Relaxed structures from a DFT study of the aqueous equilibrium [NbO(O2)2(H2O)2]⁻ ⇌ [NbO(O2)2(OH)]²⁻ + H2O + H⁺; ligand, in any protonation state: peroxide

They can include metastable forms and fragments. Learned potentials proposed many of the starting structures.

A dissolved species (4 H, 1 Nb and 7 O atoms, charge -1, singlet), relaxed in B3LYP-D4 in a continuum of water:
12
pbc="F F F"
Nb 0.164 0.143 0.498
O -1.833 0.135 0.519
O -1.255 -0.777 1.531
O 1.981 -0.427 -0.112
O 1.518 -1.196 1.063
O 0.569 1.534 1.758
O -0.352 -1.618 -1.032
O 0.12 1.298 -1.128
H 0.713 2.454 1.486
H 0.314 -1.727 -1.73
H -1.196 -1.494 -1.496
H -0.743 1.675 -1.357

A dissolved species (2 H, 1 Nb and 6 O atoms, charge -1, singlet), relaxed in B3LYP-D4 in a continuum of water:
9
pbc="F F F"
Nb 0.266 0.289 0.471
O 0.871 1.445 -1.042
O 0.979 2.144 0.257
O -0.798 0.873 2.06
O -1.467 -0.222 1.325
O 1.572 -0.73 1.038
O -0.538 -0.93 -1.188
H 0.042 -1.075 -1.955
H -0.926 -1.795 -0.966

A dissolved species (6 H, 1 Nb and 8 O atoms, charge -1, singlet), relaxed in B3LYP-D4 in a continuum of water:
15
pbc="F F F"
Nb 0.211 -0.229 -0.913
O -1.764 -0.419 -0.167
O -1.931 -1.068 1.119
O 0.215 -2.209 -0.648
O 1.548 -1.711 -1.011
O 1.866 0.948 -0.883
O -0.5 1.925 -0.407
O -0.35 -0.036 -2.565
O 0.561 -0.21 1.481
H -1.893 -2.016 0.899
H 2.699 0.468 -0.774
H -1.237 1.933 0.226
H 0.694 0.664 1.88
H 0.198 2.486 -0.031
H -0.316 -0.525 1.795

A dissolved species (2 H, 1 Nb and 6 O atoms, charge -1, singlet), relaxed in B3LYP-D4 in a continuum of water:
9
pbc="F F F"
Nb -0.166 -0.11 0.25
O 0.522 -1.494 1.503
O 1.573 -0.559 1.049
O -1.849 -0.073 1.307
O -1.535 1.234 0.694
O -0.516 -1.098 -1.336
O 0.758 1.464 -0.539
H -0.496 -0.716 -2.229
H 1.709 1.351 -0.698

A dissolved species (4 H, 1 Nb and 7 O atoms, charge -1, singlet), relaxed in B3LYP-D4 in a continuum of water:
12
pbc="F F F"
Nb -0.851 -0.097 0.366
O -0.605 -1.953 -0.398
O -1.734 -1.23 -1.02
O -0.474 1.89 0.382
O -1.646 1.543 -0.449
O 0.95 0.19 -1.35
O -1.772 -0.361 1.838
O 1.109 -0.415 1.398
H 0.957 1.055 -1.788
H 0.943 -0.465 -2.065
H 1.882 -0.205 0.845
H 1.239 0.049 2.242

A dissolved species (6 H, 1 Nb and 8 O atoms, charge -1, singlet), relaxed in B3LYP-D4 in a continuum of water:
15
pbc="F F F"
Nb -0.501 0.779 0.037
O 2.342 -0.092 0.559
O 1.539 0.636 -0.402
O -2.131 0.13 1.003
O -2.296 0.018 -0.445
O -0.343 0.44 -2.227
O -0.753 2.501 -0.189
O 0.047 -1.649 -0.023
O 0.302 0.76 1.906
H -0.953 -0.219 -2.6
H 0.552 0.149 -2.475
H 0.985 -1.683 0.245
H -0.426 -2.192 0.627
H 1.842 0.119 1.394
H -0.206 0.304 2.591

A dissolved species (4 H, 1 Nb and 7 O atoms, charge -1, singlet), relaxed in B3LYP-D4 in a continuum of water:
12
pbc="F F F"
Nb -0.343 0.394 -0.172
O -2.005 1.087 0.665
O -2.327 0.244 -0.484
O -0.541 -1.129 -1.551
O 0.743 -1.614 -2.031
O 1.032 -0.796 0.647
O 0.361 1.613 -1.221
O 0.396 1.504 1.697
H 0.57 -2.566 -2.129
H 1.33 -1.497 0.044
H -0.273 1.774 2.348
H 1.056 0.986 2.187

A dissolved species (6 H, 1 Nb and 8 O atoms, charge -1, singlet), relaxed in B3LYP-D4 in a continuum of water:
15
pbc="F F F"
Nb 0.331 0.575 -0.323
O 0.753 -1.536 0.909
O -0.474 -2.253 1.147
O 2.301 0.493 -0.062
O 1.913 1.645 -0.878
O 0.319 -0.732 -1.776
O -1.575 -0.214 0.116
O -0.652 2.004 -1.255
O 0.124 1.199 1.53
H -1.129 -1.55 0.79
H -0.696 1.026 2.016
H -0.042 -1.628 -1.711
H -0.129 2.723 -1.641
H 1.043 -1.293 1.808
H -2.088 -0.459 -0.668

A dissolved species (4 H, 1 Nb and 7 O atoms, charge -1, singlet), relaxed in B3LYP-D4 in a continuum of water:
12
pbc="F F F"
Nb -0.312 0.122 -0.299
O 1.67 0.496 -0.365
O 2.468 0.345 0.829
O -1.302 1.814 -0.343
O -1.086 1.319 1.029
O 0.35 -0.973 1.289
O -0.097 0.323 -2.257
O -1.563 -1.331 -0.639
H 1.861 -0.244 1.362
H -0.185 -0.984 2.097
H -0.199 1.185 -2.688
H -1.604 -2.071 -0.014

A dissolved species (6 H, 1 Nb and 8 O atoms, charge -1, singlet), relaxed in B3LYP-D4 in a continuum of water:
15
pbc="F F F"
Nb -0.338 -0.292 -0.034
O 2.348 -1.487 0.727
O 1.212 -1.584 -0.142
O -0.911 2.686 0.079
O -1.443 1.369 0.265
O -1.912 -1.213 0.671
O -0.851 -1.176 -1.749
O 0.681 1.079 -1.075
O 0.515 -0.08 1.769
H -2.725 -1.401 0.177
H -0.273 -1.021 -2.51
H 1.546 0.846 -1.444
H -0.118 2.486 -0.484
H 0.293 0.699 2.301
H 1.976 -0.914 1.449

A dissolved species (4 H, 1 Nb and 7 O atoms, charge -1, singlet), relaxed in B3LYP-D4 in a continuum of water:
12
pbc="F F F"
Nb 0.189 -0.257 0.447
O -1.628 0.198 1.016
O -1.375 -1.26 1.118
O -0.255 -0.268 -1.559
O -0.895 0.901 -2.109
O 0.588 1.658 0.061
O 1.357 -0.032 1.974
O 1.104 -1.907 -0.103
H -1.789 0.874 -1.719
H 0.152 1.977 -0.75
H 0.66 -2.632 -0.568
H 1.89 0.748 2.192

A dissolved species (2 H, 1 Nb and 6 O atoms, charge -1, singlet), relaxed in B3LYP-D4 in a continuum of water:
9
pbc="F F F"
Nb 0.033 -0.029 0.127
O 1.404 0.276 1.485
O 2.006 -0.057 0.172
O -1.381 -0.189 1.567
O -1.047 -1.465 0.88
O -0.6 1.687 -0.46
O 0.11 -0.965 -1.601
H 0.942 -1.298 -1.969
H -1.467 2.04 -0.2

A dissolved species (2 H, 1 Nb and 6 O atoms, charge -1, singlet), relaxed in B3LYP-D4 in a continuum of water:
9
pbc="F F F"
Nb 0.529 -0.169 -0.066
O 1.587 -1.845 0.054
O 1.111 -1.604 -1.329
O -0.733 0.339 -1.56
O -1.159 1.39 -0.636
O 1.719 1.111 0.02
O -0.442 -0.518 1.61
H -2.039 1.089 -0.336
H -0.573 0.206 2.243

A dissolved species (4 H, 1 Nb and 7 O atoms, charge -1, singlet), relaxed in B3LYP-D4 in a continuum of water:
12
pbc="F F F"
Nb 0.452 -0.224 0.408
O 0.101 -2.208 0.663
O 1.253 -1.685 1.43
O 1.913 0.92 1.032
O 1.055 1.702 0.119
O 1.185 -0.653 -1.38
O -0.896 0.326 1.711
O -1.385 0.047 -0.941
H 1.296 0.051 -2.036
H -1.676 0.887 1.594
H -1.216 0.156 -1.891
H -2.083 0.68 -0.706

A dissolved species (6 H, 1 Nb and 8 O atoms, charge -1, singlet), relaxed in B3LYP-D4 in a continuum of water:
15
pbc="F F F"
Nb -0.602 0.251 -0.341
O 1.049 -0.369 2.099
O 0.235 0.692 1.539
O -2.028 -0.051 -1.701
O -0.782 -0.716 -2.071
O -2.09 1.29 0.463
O 0.265 1.812 -1.135
O -0.804 -1.509 0.603
O 1.528 -0.638 -0.579
H -1.848 1.61 1.347
H 1.175 1.913 -1.446
H -0.638 -2.324 0.107
H 0.475 -1.151 1.907
H 2.165 -0.142 -1.119
H 1.901 -0.667 0.327

A dissolved species (4 H, 1 Nb and 7 O atoms, charge -1, singlet), relaxed in B3LYP-D4 in a continuum of water:
12
pbc="F F F"
Nb 0.471 -0.196 0.395
O 0.343 -2.222 0.463
O 1.423 -1.648 1.296
O 1.801 1.036 1.131
O 0.882 1.796 0.26
O 1.24 -0.405 -1.422
O -0.928 0.092 1.724
O -1.385 -0.011 -0.942
H 1.326 0.379 -1.983
H -1.818 0.462 1.636
H -1.222 0.169 -1.882
H -2.133 0.548 -0.675

A dissolved species (6 H, 1 Nb and 8 O atoms, charge -1, singlet), relaxed in B3LYP-D4 in a continuum of water:
15
pbc="F F F"
Nb -0.36 0.561 0.341
O -1.855 1.78 0.857
O -1.841 1.509 -0.578
O -1.518 -1.086 0.048
O -1.005 -2.387 0.398
O 0.08 0.133 -1.914
O -0.266 0.468 2.324
O 1.015 1.9 0.011
O 1.092 -0.902 0.565
H -0.047 -2.152 0.562
H 1.002 0.256 -2.193
H -0.157 -0.771 -2.181
H 0.482 -0.089 2.592
H 1.763 1.863 -0.602
H 1.615 -1.083 -0.23

A dissolved species with 12 outer waters (28 H, 1 Nb and 19 O atoms, charge -1, singlet), relaxed in B3LYP-D4 in a continuum of water:
48
pbc="F F F"
Nb 1.112 -0.073 0.707
O -0.824 -0.22 1.308
O 0.034 -1.273 1.868
O 2.764 -0.38 -0.36
O 2.587 -1.404 0.686
O 1.78 1.081 2.096
O 0.206 -1.28 -1.003
O 0.71 1.497 -0.486
H 2.001 2.009 1.83
H 0.742 -1.277 -1.837
H -0.691 -0.972 -1.292
H -0.231 1.768 -0.602
O 2.099 3.484 0.794
H 1.545 2.929 0.191
H 1.511 4.19 1.102
O 2.502 -3.737 -2.775
H 2.251 -2.813 -2.973
H 2.263 -3.857 -1.826
O -3.613 1.846 1.156
H -3.062 1.868 1.968
H -3.702 0.883 0.968
O -0.687 -3.773 0.934
H -1.328 -3.651 0.217
H -0.496 -2.859 1.254
O 1.958 -3.992 -0.053
H 2.23 -3.074 0.178
H 1.013 -4.023 0.218
O -2.175 -0.339 -1.921
H -2.122 0.628 -1.717
H -2.298 -0.407 -2.879
O 0.588 1.804 4.51
H 1.05 1.507 3.692
H 0.894 2.713 4.649
O -3.375 -0.914 0.56
H -2.457 -0.803 0.899
H -3.236 -0.861 -0.406
O -1.924 2.192 -0.934
H -2.548 2.173 -0.159
H -2.112 3.01 -1.417
O 1.561 -1.107 -3.357
H 0.931 -1.153 -4.093
H 1.788 -0.144 -3.259
O -1.899 1.288 3.313
H -1.48 0.712 2.63
H -1.129 1.631 3.817
O 2.07 1.493 -2.813
H 1.656 2.127 -3.416
H 1.546 1.552 -1.967

A dissolved species with 12 outer waters (28 H, 1 Nb and 19 O atoms, charge -1, singlet), relaxed in B3LYP-D4 in a continuum of water:
48
pbc="F F F"
Nb -0.135 0.887 0.921
O -2.084 0.336 1.168
O -1.227 -0.054 2.298
O 1.805 0.831 0.433
O 1.559 0.302 1.786
O -0.253 2.61 1.709
O -0.074 -1.201 -0.061
O -0.508 1.522 -0.939
H -0.844 3.342 1.355
H 0.094 -1.249 -1.036
H -0.897 -1.726 0.07
H -1.427 1.481 -1.243
O 2.851 -2.61 -2.182
H 1.938 -2.366 -2.444
H 2.752 -3.077 -1.317
O 2.636 -3.937 0.23
H 2.312 -3.381 0.987
H 1.991 -4.655 0.153
O 0.356 -1.487 -2.738
H -0.404 -1.75 -3.279
H 0.599 -0.568 -3.017
O 1.222 1.074 -2.982
H 2.069 0.797 -2.554
H 0.62 1.318 -2.231
O -2.041 4.384 0.899
H -2.052 4.491 -0.064
H -2.778 3.751 1.101
O -0.946 -2.746 2.781
H -1.402 -3.151 2.026
H -1.097 -1.782 2.632
O -2.609 -2.227 0.357
H -3.101 -2.299 -0.475
H -2.677 -1.279 0.62
O 3.429 0.05 -1.631
H 3.301 -0.912 -1.811
H 2.952 0.206 -0.786
O 1.804 -2.423 2.334
H 0.855 -2.632 2.496
H 1.789 -1.475 2.071
O 1.55 3.179 -4.72
H 1.281 2.848 -5.589
H 1.429 2.411 -4.11
O -3.772 2.437 1.679
H -4.575 2.262 1.166
H -3.192 1.65 1.527
O -0.974 2.55 4.421
H -1.43 1.701 4.513
H -0.697 2.567 3.478

A dissolved species with 12 outer waters (28 H, 1 Nb and 19 O atoms, charge -1, singlet), relaxed in B3LYP-D4 in a continuum of water:
48
pbc="F F F"
Nb -0.542 -0.469 -0.791
O -0.359 -2.337 -1.585
O -1.128 -1.419 -2.441
O -0.043 1.49 -0.467
O -0.898 1.307 -1.652
O 1.578 -0.28 -1.971
O -1.942 -0.657 0.267
O 0.822 -1.071 0.794
H 1.751 0.558 -2.479
H 1.745 -1.033 -2.585
H 1.798 -0.94 0.62
H 0.633 -0.628 1.673
O 1.687 -2.677 -3.315
H 2.391 -3.244 -2.967
H 0.943 -2.76 -2.668
O 2.53 2.111 0.709
H 1.723 1.934 0.187
H 2.207 2.227 1.616
O -0.986 2.333 1.983
H -0.696 2.133 1.061
H -1.93 2.063 1.978
O 0.837 3.874 -1.714
H 1.455 4.345 -1.134
H 0.479 3.15 -1.16
O -1.889 -1.702 2.828
H -2.009 -1.39 1.901
H -1.179 -1.111 3.154
O 3.345 -0.491 0.136
H 2.947 -0.441 -0.763
H 3.256 0.436 0.454
O -0.787 -4.137 2.269
H -1.15 -3.249 2.522
H 0.166 -3.992 2.168
O 2.09 2.007 -3.321
H 1.713 2.747 -2.784
H 3.043 2.177 -3.352
O -3.222 2.704 -1.022
H -2.408 2.215 -1.279
H -3.478 2.289 -0.174
O -3.5 1.256 1.413
H -3.03 0.474 1.032
H -4.223 0.902 1.951
O 0.198 0.165 3.064
H -0.208 1.023 2.758
H 0.896 0.396 3.695
O -1.814 -4.355 -0.352
H -1.462 -4.31 0.565
H -1.35 -3.624 -0.82

A dissolved species with 12 outer waters (28 H, 1 Nb and 19 O atoms, charge -1, singlet), relaxed in B3LYP-D4 in a continuum of water:
48
pbc="F F F"
Nb -0.342 0.176 -0.256
O -0.314 -1.656 -1.16
O -1.473 -0.849 -1.559
O 0.004 2.16 -0.03
O -1.213 1.883 -0.817
O 1.126 0.64 -2.062
O -1.149 -0.174 1.282
O 1.622 -0.273 0.565
H 0.936 1.429 -2.63
H 1.341 -0.118 -2.648
H 2.25 -0.77 -0.029
H 1.618 -0.808 1.42
O -0.989 -2.339 2.83
H -1.172 -1.502 2.326
H -1.64 -2.38 3.546
O -2.895 3.352 0.728
H -2.655 2.962 1.598
H -2.388 2.785 0.097
O 1.736 -1.861 2.676
H 0.801 -2.056 2.912
H 2.016 -2.648 2.158
O 2.172 -3.895 0.799
H 1.191 -3.979 0.651
H 2.511 -4.797 0.897
O -1.743 5.684 -0.181
H -1.504 6.261 0.56
H -2.162 4.889 0.238
O 0.576 4.508 -1.261
H 0.502 3.662 -0.757
H -0.222 5.006 -0.969
O -0.527 -3.819 0.489
H -0.766 -3.432 1.359
H -0.544 -3.045 -0.126
O -2.057 1.831 2.952
H -1.703 1.102 2.387
H -1.275 2.21 3.381
O 0.575 2.898 -3.49
H 1.291 3.171 -4.083
H 0.552 3.585 -2.777
O 1.581 -1.914 -3.108
H 0.791 -1.963 -2.519
H 2.315 -2.01 -2.464
O 3.206 -1.956 -0.816
H 4.167 -1.879 -0.716
H 2.936 -2.739 -0.274
O -3.43 -2.422 -0.377
H -2.876 -3.094 0.051
H -2.778 -1.816 -0.798

A dissolved species (1 H, 1 Nb and 6 O atoms, charge -2, singlet), relaxed in B3LYP-D4 in a continuum of water:
8
pbc="F F F"
Nb 0.262 -0.077 0.161
O 0.219 1.618 1.27
O 0.452 0.418 2.107
O -0.956 -1.52 -0.557
O -0.379 -1.898 0.756
O -0.602 1.132 -1.238
O 1.894 -0.332 -0.465
H -0.891 0.66 -2.034

A dissolved species (3 H, 1 Nb and 7 O atoms, charge -2, singlet), relaxed in B3LYP-D4 in a continuum of water:
11
pbc="F F F"
Nb -0.268 0.015 0.23
O -0.761 1.991 0.307
O -1.762 1.103 0.95
O -0.02 -2.007 0.054
O -1.245 -1.625 0.793
O 0.813 0.069 1.902
O 1.584 0.408 -0.612
O -0.972 0.011 -1.656
H 1.772 0.192 1.858
H 1.54 0.533 -1.57
H -0.682 -0.691 -2.256

A dissolved species (3 H, 1 Nb and 7 O atoms, charge -2, singlet), relaxed in B3LYP-D4 in a continuum of water:
11
pbc="F F F"
Nb -0.494 -0.084 0.129
O 0.438 1.462 1.238
O 1.844 1.251 1.559
O -2.377 0.293 -0.476
O -1.935 1.275 0.519
O -0.574 -1.296 1.405
O 1.411 0.013 -0.626
O -0.578 -1.349 -1.515
H 2.127 0.742 0.757
H 1.62 -0.692 -1.255
H -1.483 -1.615 -1.734

A dissolved species with 12 outer waters (25 H, 1 Nb and 18 O atoms, charge -2, singlet), relaxed in B3LYP-D4 in a continuum of water:
44
pbc="F F F"
Nb -0.065 0.42 1.059
O -0.445 2.198 1.907
O -0.454 1.107 2.903
O -0.903 -1.243 0.242
O -0.625 -1.445 1.672
O -0.748 1.352 -0.604
O 1.696 0.313 0.854
H -0.772 0.773 -1.399
O 3.118 2.605 0.353
H 3.934 2.338 -0.096
H 2.666 1.757 0.582
O 2.791 -0.644 -1.531
H 2.515 0.008 -2.211
H 2.455 -0.271 -0.686
O -3.297 -1.717 2.43
H -2.322 -1.687 2.294
H -3.638 -1.617 1.515
O -3.451 1.659 0.16
H -3.382 1.521 1.133
H -2.516 1.652 -0.153
O 0.7 -2.499 -1.578
H 0.136 -2.098 -0.875
H 1.499 -1.923 -1.596
O -3.609 -1.113 -0.342
H -3.713 -0.139 -0.244
H -2.64 -1.232 -0.217
O -3.253 1.047 2.92
H -3.396 0.077 2.831
H -2.28 1.11 3.048
O 1.103 3.138 -1.529
H 1.843 3.053 -0.886
H 0.389 2.564 -1.15
O 1.765 1.246 -3.343
H 2.167 1.598 -4.15
H 1.575 2.028 -2.756
O -0.573 -0.225 -2.973
H 0.233 0.27 -3.241
H -0.227 -1.078 -2.643
O 1.189 -3.503 1.278
H 0.53 -2.806 1.51
H 1.206 -3.479 0.305
O 3.308 -1.726 1.901
H 2.822 -0.937 1.58
H 2.669 -2.451 1.724

A dissolved species with 12 outer waters (25 H, 1 Nb and 18 O atoms, charge -2, singlet), relaxed in B3LYP-D4 in a continuum of water:
44
pbc="F F F"
Nb -0.379 0.753 -0.474
O -0.457 2.696 0.066
O -0.691 1.796 1.21
O -1.603 -0.749 -1.038
O -1.369 -0.785 0.414
O -0.616 1.467 -2.345
O 1.319 0.208 -0.505
H -0.366 0.801 -3.025
O -0.14 -2.651 -2.399
H -0.705 -2.042 -1.867
H 0.686 -2.711 -1.876
O 0.457 -0.507 -4.129
H 0.252 -1.312 -3.599
H 1.335 -0.221 -3.791
O 1.414 1.391 2.959
H 2.194 1.226 2.382
H 0.69 1.614 2.327
O 0.214 -2.727 1.486
H 0.979 -2.765 0.876
H -0.397 -2.091 1.039
O 2.055 -2.412 -0.616
H 3.009 -2.517 -0.745
H 1.89 -1.437 -0.585
O -1.944 -0.641 4.551
H -2.226 -1.404 5.078
H -1.014 -0.853 4.27
O 2.775 0.428 -2.845
H 3.485 -0.228 -2.776
H 2.306 0.381 -1.978
O -3.444 -0.349 2.195
H -2.766 -0.474 1.493
H -2.941 -0.46 3.032
O 0.604 -1.14 3.737
H 0.923 -0.254 3.437
H 0.54 -1.694 2.922
O 3.434 0.822 1.096
H 2.713 0.572 0.468
H 3.882 -0.013 1.303
O -2.941 3.804 -0.523
H -3.084 3.401 -1.407
H -2.06 3.451 -0.262
O -3.018 2.466 -3.004
H -2.114 2.089 -2.807
H -2.881 3.072 -3.747

A dissolved species with 12 outer waters (27 H, 1 Nb and 19 O atoms, charge -2, singlet), relaxed in B3LYP-D4 in a continuum of water:
47
pbc="F F F"
Nb 0.841 -0.743 -0.507
O 1.587 0.925 0.417
O 1.906 -0.309 1.154
O -0.53 -2.212 -0.868
O 0.378 -2.591 0.228
O -0.267 0.568 -1.613
O 2.117 -1.148 -1.656
H -0.879 0.164 -2.269
O -1.097 -0.207 1.134
H -1.117 -0.927 1.808
H -0.852 0.606 1.612
O -3.608 0.374 0.281
H -2.732 0.139 0.682
H -4.234 0.394 1.02
O 1.914 -4.643 -0.678
H 1.35 -3.899 -0.348
H 1.521 -5.438 -0.29
O -2.134 -0.566 -3.388
H -2.758 0.114 -3.682
H -2.619 -1.073 -2.69
O -0.165 2.501 1.71
H -0.816 2.646 0.982
H 0.559 1.976 1.276
O -0.588 1.578 4.251
H -1.506 1.274 4.323
H -0.52 1.966 3.343
O 1.16 2.558 -2.716
H 0.774 2.752 -3.583
H 0.595 1.828 -2.338
O 1.093 -0.624 3.754
H 0.505 0.131 3.984
H 1.382 -0.435 2.827
O -0.768 -2.428 2.727
H -0.343 -2.654 1.866
H -0.079 -1.911 3.209
O -3.206 -1.948 -1.253
H -2.289 -2.122 -0.932
H -3.505 -1.184 -0.714
O -1.833 2.524 -0.54
H -2.615 2.011 -0.261
H -1.246 1.831 -0.943
O 5.051 1.843 -0.716
H 5.908 2.053 -1.114
H 4.489 1.544 -1.475
O 3.45 0.984 -2.775
H 3.032 0.168 -2.411
H 2.693 1.615 -2.825

A dissolved species with 12 outer waters (27 H, 1 Nb and 19 O atoms, charge -2, singlet), relaxed in B3LYP-D4 in a continuum of water:
47
pbc="F F F"
Nb -0.028 -0.032 0.288
O 0.728 1.738 0.982
O 0.96 0.627 1.919
O -1.391 -1.551 0.063
O -0.501 -1.776 1.212
O -1.041 1.034 -1.107
O 1.315 -0.613 -0.738
H -1.313 0.469 -1.861
O -1.877 0.846 1.648
H -2.694 0.323 1.503
H -1.71 0.779 2.618
O -2.108 -2.138 3.367
H -2.983 -1.99 2.969
H -1.493 -2.025 2.595
O -1.314 -0.651 -3.457
H -0.374 -0.386 -3.569
H -1.261 -1.551 -3.062
O 4.03 -0.4 -0.668
H 4.366 -1.303 -0.764
H 3.047 -0.49 -0.737
O 1.754 -3.045 -1.914
H 1.643 -2.166 -1.477
H 2.21 -2.85 -2.746
O 3.709 0.395 2.028
H 2.726 0.466 2.012
H 3.933 0.112 1.116
O -3.82 -1.109 1.127
H -2.999 -1.376 0.636
H -4.5 -0.978 0.45
O -0.541 3.761 2.273
H -1.466 3.49 2.364
H -0.111 3 1.808
O 1.387 0.208 -3.409
H 1.16 1.156 -3.307
H 1.435 -0.104 -2.477
O 0.485 2.72 -2.523
H -0.141 2.173 -1.965
H -0.058 3.396 -2.954
O -1.046 -3.124 -2.127
H -1.188 -2.639 -1.277
H -0.069 -3.219 -2.165
O -1.505 0.355 4.342
H -1.752 -0.582 4.136
H -2.224 0.688 4.9
O 2.593 2.928 -0.669
H 1.946 2.982 -1.403
H 2.079 2.454 0.023
